Relaxed surfaces of MoS2 (P-3m1)

Miller indices refer to the conventional cell with roughly a = 3.2 Å, c = 6.2 Å. A slab's termination, or an adsorbate's site, needn't be the most stable one. Unless it was free, the lattice is the bulk crystal's, which may come from another functional.

A (0001) slab with N added as an adsorbate (6 Mo, 1 N and 12 S atoms), relaxed in RPBE with the first 9 atoms held:
19
Lattice="0 5.578 0 -4.8307 2.789 0 0 0 23.7033" pbc="T T F"
S -1.61 0.93 4.95
S -3.22 3.719 4.95
S 0 3.719 4.95
Mo 0 0 6.532
Mo -1.61 2.789 6.532
Mo -3.22 5.578 6.532
S -3.22 1.859 8.114
S 0 1.859 8.114
S -1.61 4.648 8.114
S -3.18 3.695 13.086
S 0 3.766 13.086
S -1.651 6.484 13.086
Mo 0 0.098 14.645
Mo -1.526 2.74 14.645
Mo -3.305 5.529 14.645
S -3.22 1.859 16.199
S -1.61 4.648 16.199
S 0 1.859 16.388
N 0 1.859 17.889

A (0001) slab (6 Mo and 12 S atoms), relaxed in RPBE with the first 9 atoms held:
18
Lattice="0 5.578 0 -4.8307 2.789 0 0 0 23.7033" pbc="T T F"
S -1.61 0.93 4.95
S -3.22 3.719 4.95
S 0 3.719 4.95
Mo 0 0 6.532
Mo -1.61 2.789 6.532
Mo -3.22 5.578 6.532
S -3.22 1.859 8.114
S 0 1.859 8.114
S -1.61 4.648 8.114
S -3.053 3.816 12.98
S -1.427 1.014 13.222
S -4.666 6.624 13.222
Mo -1.651 2.948 14.696
Mo -4.439 3.015 14.714
Mo -3.103 5.463 14.696
S -1.403 4.768 16.224
S -3.051 1.925 16.299
S -4.69 4.762 16.299

A (01-13) slab (6 Mo and 12 S atoms), relaxed in r2SCAN with the first 9 atoms held:
18
Lattice="3.2205 0 0 -1.6102 10.2963 0 0 0 24.1324" pbc="T T F"
S 1.61 1.609 6.01
S 0 8.728 6.51
Mo 0 0.091 6.906
S 0 3.993 7.617
Mo 1.61 2.431 8.442
S 0 0.611 9.091
S 1.61 6.188 9.291
Mo 0 4.533 10.004
S 1.61 2.878 10.716
S 0 8.612 10.798
Mo 1.61 7.143 11.757
S 0 5.352 12.269
S 0 0.495 12.543
Mo 0 8.978 13.151
S 1.61 7.473 14.089
Mo 0 1.065 14.723
S 1.61 2.712 15.143
S 0 9.848 15.616

A (01-13) slab with H added as an adsorbate (1 H, 12 Mo and 24 S atoms), relaxed in r2SCAN with the first 18 atoms held:
37
Lattice="6.441 0 0 -1.6102 10.2963 0 0 0 24.1324" pbc="T T F"
S 1.61 1.609 6.01
S 4.831 1.609 6.01
S 0 8.728 6.51
S 3.22 8.728 6.51
Mo 0 0.091 6.906
Mo 3.22 0.091 6.906
S 0 3.993 7.617
S 3.22 3.993 7.617
Mo 1.61 2.431 8.442
Mo 4.831 2.431 8.442
S 0 0.611 9.091
S 3.22 0.611 9.091
S 1.61 6.188 9.291
S 4.831 6.188 9.291
Mo 0 4.533 10.004
Mo 3.22 4.533 10.004
S 1.61 2.878 10.716
S 4.831 2.878 10.716
S 3.174 8.594 10.883
S -0.042 8.381 11.091
Mo 1.844 6.736 11.57
Mo 4.603 6.959 11.82
S -0.024 5.291 12.275
S 3.24 5.061 12.403
S 3.059 0.358 12.633
S 6.272 0.565 12.557
Mo 3.308 8.963 13.226
Mo -0.378 9.094 13.419
S 1.507 7.516 13.887
S 4.703 7.28 14.153
H 4.597 3.527 14.358
Mo 0.134 0.901 14.785
Mo 2.88 0.889 14.77
S 1.51 2.742 14.803
S 4.695 2.495 15.23
S -0.092 9.556 15.745
S 3.134 9.864 15.709

A (01-13) slab with H added as an adsorbate (1 H, 12 Mo and 24 S atoms), relaxed in r2SCAN with the first 18 atoms held:
37
Lattice="6.441 0 0 -1.6102 10.2963 0 0 0 24.1324" pbc="T T F"
S 1.61 1.609 6.01
S 4.831 1.609 6.01
S 0 8.728 6.51
S 3.22 8.728 6.51
Mo 0 0.091 6.906
Mo 3.22 0.091 6.906
S 0 3.993 7.617
S 3.22 3.993 7.617
Mo 1.61 2.431 8.442
Mo 4.831 2.431 8.442
S 0 0.611 9.091
S 3.22 0.611 9.091
S 1.61 6.188 9.291
S 4.831 6.188 9.291
Mo 0 4.533 10.004
Mo 3.22 4.533 10.004
S 1.61 2.878 10.716
S 4.831 2.878 10.716
S 0.021 8.503 10.936
S 3.207 8.658 10.87
Mo 1.791 7.022 11.751
Mo 4.644 7.046 11.783
S -0.016 5.381 12.226
S 3.236 5.199 12.349
S 3.196 0.581 12.516
S -0.022 0.419 12.567
Mo 0.189 9.031 13.222
Mo 3.007 9.116 13.317
S 4.83 7.543 14.013
S 1.608 7.337 14.077
S 1.584 2.648 14.586
Mo 3.436 0.939 14.733
Mo 6.198 0.905 14.708
S 4.837 2.741 15.033
S 3.187 9.57 15.679
S 0.006 9.95 15.684
H 1.578 3.075 15.863

A (01-13) slab with Cl added as an adsorbate (1 Cl, 12 Mo and 24 S atoms), relaxed in r2SCAN with the first 18 atoms held:
37
Lattice="6.441 0 0 -1.6102 10.2963 0 0 0 24.1324" pbc="T T F"
S 1.61 1.609 6.01
S 4.831 1.609 6.01
S 0 8.728 6.51
S 3.22 8.728 6.51
Mo 0 0.091 6.906
Mo 3.22 0.091 6.906
S 0 3.993 7.617
S 3.22 3.993 7.617
Mo 1.61 2.431 8.442
Mo 4.831 2.431 8.442
S 0 0.611 9.091
S 3.22 0.611 9.091
S 1.61 6.188 9.291
S 4.831 6.188 9.291
Mo 0 4.533 10.004
Mo 3.22 4.533 10.004
S 1.61 2.878 10.716
S 4.831 2.878 10.716
S -0.009 8.629 10.766
S 3.236 8.644 10.797
Mo 1.605 7.171 11.742
Mo 4.848 7.195 11.754
S 3.234 5.384 12.24
S -0.007 5.367 12.255
S 3.182 0.499 12.4
S 0.013 0.443 12.936
Mo 0.1 8.943 13.139
Mo 3.128 8.979 13.159
S 1.624 7.418 14.117
S 4.817 7.535 14.085
Mo 3.037 1.104 14.543
S 4.844 2.654 14.609
S 1.74 3.041 14.655
Mo 0.304 1.383 15.28
S 0.087 9.77 15.548
S 3.156 10.056 15.496
Cl 0.196 1.608 17.538

A (01-13) slab with Cl added as an adsorbate (1 Cl, 12 Mo and 24 S atoms), relaxed in r2SCAN with the first 18 atoms held:
37
Lattice="6.441 0 0 -1.6102 10.2963 0 0 0 24.1324" pbc="T T F"
S 1.61 1.609 6.01
S 4.831 1.609 6.01
S 0 8.728 6.51
S 3.22 8.728 6.51
Mo 0 0.091 6.906
Mo 3.22 0.091 6.906
S 0 3.993 7.617
S 3.22 3.993 7.617
Mo 1.61 2.431 8.442
Mo 4.831 2.431 8.442
S 0 0.611 9.091
S 3.22 0.611 9.091
S 1.61 6.188 9.291
S 4.831 6.188 9.291
Mo 0 4.533 10.004
Mo 3.22 4.533 10.004
S 1.61 2.878 10.716
S 4.831 2.878 10.716
S 3.237 8.589 10.892
S 0.021 8.428 11.164
Mo 4.578 6.76 11.573
Mo 1.826 6.924 11.791
S 0.008 5.28 12.254
S 3.212 5.056 12.402
S 3.371 0.563 12.669
S 0.12 0.361 12.761
Mo 3.104 8.945 13.277
Mo 0.382 9.08 13.499
S 4.946 7.471 13.869
S 1.694 7.219 14.136
Mo 3.479 0.761 14.937
Mo 6.307 0.774 14.919
S 4.927 2.607 15.001
Cl 1.636 4.136 15.562
S 3.289 9.404 15.72
S 0.067 9.637 15.843
S 1.665 2.097 15.903

A (01-13) slab (12 Mo and 24 S atoms), relaxed in r2SCAN with the first 18 atoms held:
36
Lattice="6.441 0 0 -1.6102 10.2963 0 0 0 24.1324" pbc="T T F"
S 1.61 1.609 6.01
S 4.831 1.609 6.01
S 0 8.728 6.51
S 3.22 8.728 6.51
Mo 0 0.091 6.906
Mo 3.22 0.091 6.906
S 0 3.993 7.617
S 3.22 3.993 7.617
Mo 1.61 2.431 8.442
Mo 4.831 2.431 8.442
S 0 0.611 9.091
S 3.22 0.611 9.091
S 1.61 6.188 9.291
S 4.831 6.188 9.291
Mo 0 4.533 10.004
Mo 3.22 4.533 10.004
S 1.61 2.878 10.716
S 4.831 2.878 10.716
S 3.222 8.623 10.846
S 0.04 8.432 10.976
Mo 1.818 6.915 11.721
Mo 4.577 6.862 11.67
S -0.014 5.304 12.257
S 3.221 5.092 12.385
S 3.272 0.569 12.499
S 0.08 0.385 12.586
Mo 0.327 8.997 13.247
Mo 3.049 8.984 13.196
S 4.861 7.512 13.924
S 1.683 7.264 14.081
Mo 0.216 0.95 14.715
Mo 3.089 0.972 14.711
S 1.647 2.758 14.94
S 4.892 2.518 15.089
S 0.051 9.625 15.634
S 3.245 9.842 15.6

A (0001) slab with CO added as an adsorbate (1 C, 6 Mo, 1 O and 12 S atoms), relaxed in RPBE with the first 9 atoms held:
20
Lattice="0 5.578 0 -4.8307 2.789 0 0 0 23.7033" pbc="T T F"
S -1.61 0.93 4.95
S -3.22 3.719 4.95
S 0 3.719 4.95
Mo 0 0 6.532
Mo -1.61 2.789 6.532
Mo -3.22 5.578 6.532
S -3.22 1.859 8.114
S 0 1.859 8.114
S -1.61 4.648 8.114
S -1.631 0.942 12.796
S -3.242 3.731 13.039
S -0.022 3.731 13.039
Mo -0.22 0.127 14.518
Mo -1.63 2.573 14.518
Mo -3.044 5.703 14.518
S -3.272 1.889 16.09
S -1.631 4.628 16.092
S -4.823 4.677 16.092
O -0.32 0.185 20.237
C -1.284 0.741 20.483

A (01-13) slab with C added as an adsorbate (1 C, 12 Mo and 24 S atoms), relaxed in r2SCAN with the first 18 atoms held:
37
Lattice="6.441 0 0 -1.6102 10.2963 0 0 0 24.1324" pbc="T T F"
S 1.61 1.609 6.01
S 4.831 1.609 6.01
S 0 8.728 6.51
S 3.22 8.728 6.51
Mo 0 0.091 6.906
Mo 3.22 0.091 6.906
S 0 3.993 7.617
S 3.22 3.993 7.617
Mo 1.61 2.431 8.442
Mo 4.831 2.431 8.442
S 0 0.611 9.091
S 3.22 0.611 9.091
S 1.61 6.188 9.291
S 4.831 6.188 9.291
Mo 0 4.533 10.004
Mo 3.22 4.533 10.004
S 1.61 2.878 10.716
S 4.831 2.878 10.716
S 0.04 8.451 10.845
S 3.214 8.65 10.835
Mo 1.818 6.946 11.7
Mo 4.583 6.9 11.661
S -0.013 5.328 12.235
S 3.221 5.133 12.391
S 3.177 0.626 12.521
S 0.038 0.392 12.602
Mo 0.226 8.982 13.022
Mo 2.96 9.072 13.209
S 4.864 7.601 13.911
S 1.589 7.34 14.047
Mo 0.09 0.84 14.793
Mo 3.122 0.846 14.849
S 4.838 2.431 15.192
S 1.502 2.641 15.32
S 3.193 9.684 15.635
S -0.091 9.925 16.198
C 1.858 1.329 16.433

A (01-13) slab with O added as an adsorbate (12 Mo, 1 O and 24 S atoms), relaxed in r2SCAN with the first 18 atoms held:
37
Lattice="6.441 0 0 -1.6102 10.2963 0 0 0 24.1324" pbc="T T F"
S 1.61 1.609 6.01
S 4.831 1.609 6.01
S 0 8.728 6.51
S 3.22 8.728 6.51
Mo 0 0.091 6.906
Mo 3.22 0.091 6.906
S 0 3.993 7.617
S 3.22 3.993 7.617
Mo 1.61 2.431 8.442
Mo 4.831 2.431 8.442
S 0 0.611 9.091
S 3.22 0.611 9.091
S 1.61 6.188 9.291
S 4.831 6.188 9.291
Mo 0 4.533 10.004
Mo 3.22 4.533 10.004
S 1.61 2.878 10.716
S 4.831 2.878 10.716
S 0.017 8.623 10.852
S 3.243 8.437 11.053
Mo 1.333 6.812 11.605
Mo 5.045 6.927 11.762
S 3.213 5.299 12.252
S -0.006 5.079 12.395
S 0.115 0.567 12.535
S 3.307 0.369 12.826
Mo -0.185 8.967 13.206
Mo 3.568 9.035 13.337
S 1.665 7.502 13.883
S 4.895 7.246 14.119
S 4.993 2.793 14.571
Mo -0.09 0.923 14.773
Mo 3.607 0.996 15.008
S 0.072 9.769 15.575
S 1.339 2.61 15.657
S 3.346 9.59 15.755
O 2.706 2.049 16.365

A (10-10) slab (6 Mo and 12 S atoms), relaxed in r2SCAN+D4 with the first 6 atoms held:
18
Lattice="3.2205 0 0 0 6.0004 0 0 0 30.3845" pbc="T T F"
S 0 4.457 12.868
Mo 1.61 0 13.798
S 0 1.544 14.727
S 1.61 4.457 15.657
Mo 0 0 16.587
S 1.61 1.544 17.516
S 0 5.398 6.828
Mo 1.61 0.024 8.41
S 0 1.62 9.137
S 1.61 4.551 10.106
Mo 0 0.085 11.215
S 1.61 1.648 12.006
S 0 4.352 18.378
Mo 1.61 5.916 19.169
S 0 1.45 20.279
S 1.61 4.38 21.247
Mo 0 5.977 21.974
S 1.61 0.602 23.556

A (01-11) slab (7 Mo and 14 S atoms), relaxed in r2SCAN+D4 with the first 9 atoms held:
21
Lattice="3.2205 0 0 -1.6102 6.6169 0 0 0 30.1397" pbc="T T F"
S 1.61 0.559 12.348
Mo 0 2.351 12.541
S 1.61 4.143 12.733
S 0 1.735 14.878
Mo 1.61 3.527 15.07
S 0 5.318 15.262
S 1.61 2.91 17.407
Mo 0 4.702 17.599
S 1.61 6.494 17.791
S 0 5.512 6.462
Mo 0 0.125 7.638
S 1.61 1.886 7.635
S 1.61 6.105 9.792
Mo 1.61 1.345 10.16
S 0 3.094 10.211
S 0 3.96 19.929
Mo 1.61 5.709 19.979
S 1.61 0.949 20.348
Mo 1.61 0.311 22.502
S 1.61 5.168 22.504
S 0 1.541 23.678

A (01-12) slab (8 Mo and 16 S atoms), relaxed in r2SCAN+D4 with the first 10 atoms held:
24
Lattice="3.2205 0 0 0 8.1927 0 0 0 29.6194" pbc="T T F"
Mo 0 3.798 11.746
S 1.61 2.034 12.116
S 0 7.46 13.418
Mo 1.61 5.697 13.788
S 0 3.933 14.159
S 1.61 1.167 15.461
Mo 0 7.596 15.831
S 1.61 5.832 16.201
S 0 3.066 17.504
Mo 1.61 1.302 17.874
S 1.61 6.792 7.082
S 1.61 1.812 7.238
Mo 0 0.143 7.801
S 0 3.807 9.298
Mo 1.61 2.12 9.794
S 0 0.232 10.042
S 1.61 5.568 11.389
S 0 7.724 18.231
S 1.61 4.867 19.578
Mo 0 2.98 19.825
S 1.61 1.293 20.321
Mo 1.61 4.956 21.819
S 0 3.287 22.382
S 0 6.501 22.538

A (10-12) slab (8 Mo and 16 S atoms), relaxed in r2SCAN+D4 with the first 12 atoms held:
24
Lattice="3.2205 0 0 0 8.1927 0 0 0 32.343" pbc="T T F"
S 1.61 1.095 12.797
Mo 1.61 6.891 13.107
S 1.61 4.494 13.418
S 0 7.388 14.839
Mo 0 4.992 15.15
S 0 2.595 15.461
S 1.61 5.489 16.882
Mo 1.61 3.093 17.193
S 1.61 0.696 17.504
S 0 3.59 18.925
Mo 0 1.194 19.236
S 0 6.99 19.546
S 0 2.844 7.464
Mo 1.61 2.207 9.04
S 1.61 8.161 9.338
S 0 2.906 10.645
Mo 0 0.396 11.189
S 0 6.268 11.38
S 1.61 1.816 20.963
Mo 1.61 7.688 21.154
S 1.61 5.178 21.698
S 0 8.116 23.005
Mo 0 5.878 23.303
S 1.61 5.24 24.879

A (10-13) slab (10 Mo and 20 S atoms), relaxed in r2SCAN+D4 with the first 18 atoms held:
30
Lattice="3.2205 0 0 1.6102 10.2963 0 0 0 32.801" pbc="T T F"
S 3.22 4.583 12.166
Mo 3.22 6.994 12.337
S 3.22 9.404 12.508
S 1.61 2.317 13.792
Mo 1.61 4.727 13.962
S 1.61 7.138 14.133
S 3.22 0.05 15.417
Mo 3.22 2.461 15.588
S 3.22 4.872 15.759
S 3.22 8.08 17.042
Mo 1.61 0.194 17.213
S 1.61 2.605 17.384
S 1.61 5.814 18.668
Mo 1.61 8.224 18.839
S 3.22 0.339 19.01
S 3.22 3.547 20.293
Mo 3.22 5.958 20.464
S 3.22 8.368 20.635
S 3.22 1.924 7.667
S 3.22 9.009 8.904
Mo 1.61 0.968 9.072
S 1.61 6.714 10.521
S 3.22 1.319 10.786
Mo 1.61 9.028 10.801
S 1.61 1.336 22.015
Mo 1.61 3.924 22
S 1.61 6.238 22.28
Mo 3.22 1.688 23.729
S 3.22 3.943 23.897
S 1.61 0.732 25.134

A (0001) slab (3 Mo and 6 S atoms), relaxed in r2SCAN+D4:
9
Lattice="3.2205 0 0 -1.6102 2.789 0 0 0 29.6684" pbc="T T F"
S 1.61 0.93 7.289
Mo 0 0 8.84
S 0 1.859 10.385
S 1.61 0.93 13.29
Mo 0 0 14.834
S 0 1.859 16.378
S 1.61 0.93 19.283
Mo 0 0 20.828
S 0 1.859 22.38

A (10-11) slab (7 Mo and 14 S atoms), relaxed in r2SCAN+D4 with the first 11 atoms held:
21
Lattice="3.2205 0 0 1.6102 6.6169 0 0 0 32.7425" pbc="T T F"
S 3.22 0.907 12.348
S 1.61 4.098 12.807
Mo 1.61 1.915 13.842
S 3.22 6.348 14.878
S 3.22 2.923 15.336
Mo 3.22 0.739 16.371
S 1.61 5.172 17.407
S 1.61 1.747 17.865
Mo 3.22 6.18 18.9
S 3.22 3.997 19.936
S 3.22 0.572 20.394
S 3.22 4.319 7.191
Mo 1.61 4.169 8.888
S 1.61 2.096 9.78
S 3.22 5.295 10.229
Mo 3.22 3.036 11.422
Mo 1.61 5.059 21.32
S 1.61 2.8 22.514
S 3.22 5.999 22.963
Mo 3.22 3.926 23.855
S 1.61 3.777 25.551

A (20-21) slab (10 Mo and 20 S atoms), relaxed in r2SCAN+D4 with the first 12 atoms held:
30
Lattice="3.2205 0 0 1.6102 12.3207 0 0 0 29.3148" pbc="T T F"
S 1.61 5.875 12.517
Mo 3.22 10.427 12.62
S 3.22 2.657 12.723
S 1.61 11.72 13.875
Mo 1.61 3.951 13.978
S 3.22 8.502 14.082
S 3.22 5.244 15.233
Mo 1.61 9.795 15.337
S 1.61 2.026 15.44
S 3.22 11.089 16.592
Mo 3.22 3.319 16.695
S 1.61 7.871 16.798
S 3.22 4.861 7.012
S 3.22 10.558 8.41
Mo 1.61 5.133 8.697
S 3.22 6.534 9.751
S 1.61 3.274 9.973
Mo 1.61 10.938 10.083
S 1.61 0.054 11.095
Mo 3.22 4.565 11.333
S 1.61 9.081 11.356
S 1.61 4.665 17.959
Mo 3.22 9.181 17.982
S 3.22 1.371 18.22
Mo 1.61 2.808 19.232
S 1.61 10.472 19.342
S 3.22 7.212 19.564
Mo 1.61 8.613 20.617
S 3.22 3.188 20.905
S 3.22 8.885 22.302
